Relaxed crystal structures

Al8BiAs7 (F-43m), relaxed in r2SCAN+rVV10:
{"group": "F-43m", "cell": {"a": 11.495}, "sites": [["Al", "16e", 0.1316, 0.1316, 0.1316], ["Al", "16e", 0.6245, 0.6245, 0.6245], ["Bi", "4a", 0, 0, 0], ["As", "4b", 0.5, 0.5, 0.5], ["As", "24g", -0.0006, 0.25, 0.25]]}

Ga8BiSb7 (F-43m), relaxed in r2SCAN+rVV10:
{"group": "F-43m", "cell": {"a": 12.26}, "sites": [["Ga", "16e", 0.1269, 0.1269, 0.1269], ["Ga", "16e", 0.6249, 0.6249, 0.6249], ["Bi", "4a", 0, 0, 0], ["Sb", "4b", 0.5, 0.5, 0.5], ["Sb", "24g", -0.0001, 0.25, 0.25]]}

Ga8Sb7As (F-43m), relaxed in r2SCAN+rVV10:
{"group": "F-43m", "cell": {"a": 12.101}, "sites": [["Ga", "16e", 0.1203, 0.1203, 0.1203], ["Ga", "16e", 0.6253, 0.6253, 0.6253], ["As", "4a", 0, 0, 0], ["Sb", "4b", 0.5, 0.5, 0.5], ["Sb", "24g", 0.0001, 0.25, 0.25]]}

In8BiAs7 (F-43m), relaxed in PBEsol:
{"group": "F-43m", "cell": {"a": 12.333}, "sites": [["In", "16e", 0.1312, 0.1312, 0.1312], ["In", "16e", 0.6246, 0.6246, 0.6246], ["Bi", "4a", 0, 0, 0], ["As", "4b", 0.5, 0.5, 0.5], ["As", "24g", -0.0007, 0.25, 0.25]]}
